Relaxed structures from a DFT study of gaseous Pt(acac)2; name: bis(acetylacetonato)platinum

They can include metastable forms and fragments. An ion may have rearranged or come apart. Learned potentials proposed many of the starting structures.

The cation of Pt(acac)2 (10 C, 14 H, 4 O and 1 Pt atoms, charge +1, doublet), relaxed in ωB97X-D3(BJ):
29
pbc="F F F"
Pt 0.003 -0.002 0.001
C -0.316 0.265 4.216
C -0.535 -0.281 2.839
O 0.051 0.387 1.905
C -1.317 -1.425 2.624
C -1.578 -2.01 1.376
C -2.431 -3.235 1.253
O -1.127 -1.563 0.254
H -0.824 -0.333 4.982
H -0.683 1.302 4.253
H 0.765 0.293 4.425
H -1.759 -1.9 3.5
H -1.848 -4.031 0.766
H -2.791 -3.586 2.228
H -3.289 -3.011 0.601
C 0.314 -0.264 -4.216
C 0.535 0.281 -2.839
O -0.046 -0.39 -1.903
C 1.316 1.426 -2.624
C 1.58 2.008 -1.376
C 2.431 3.235 -1.254
O 1.134 1.559 -0.253
H 0.824 0.332 -4.982
H -0.767 -0.287 -4.424
H 0.676 -1.303 -4.254
H 1.753 1.904 -3.501
H 3.294 3.01 -0.609
H 1.849 4.028 -0.759
H 2.783 3.591 -2.229

The anion of Pt(acac)2 (10 C, 14 H, 4 O and 1 Pt atoms, charge -1, doublet), relaxed in ωB97X-D3(BJ):
29
pbc="F F F"
Pt -0.076 0.127 0.067
C -3.535 -2.001 1.316
C -2.195 -1.321 1.421
O -1.875 -0.644 0.312
C -1.407 -1.409 2.574
C -0.15 -0.838 2.803
C 0.586 -1.024 4.103
O 0.528 -0.08 1.933
H -3.788 -2.542 2.242
H -3.548 -2.722 0.475
H -4.338 -1.266 1.112
H -1.819 -2.008 3.394
H 0.795 -0.049 4.584
H 0.01 -1.642 4.81
H 1.568 -1.508 3.936
C 3.552 1.941 -1.36
C 2.143 1.379 -1.362
O 1.755 0.947 -0.241
C 1.409 1.383 -2.568
C 0.095 0.899 -2.745
C -0.537 0.985 -4.121
O -0.649 0.385 -1.863
H 3.86 2.311 -2.348
H 4.25 1.156 -1.029
H 3.609 2.761 -0.628
H 1.906 1.797 -3.447
H -1.465 1.573 -4.054
H -0.815 -0.029 -4.451
H 0.132 1.44 -4.865
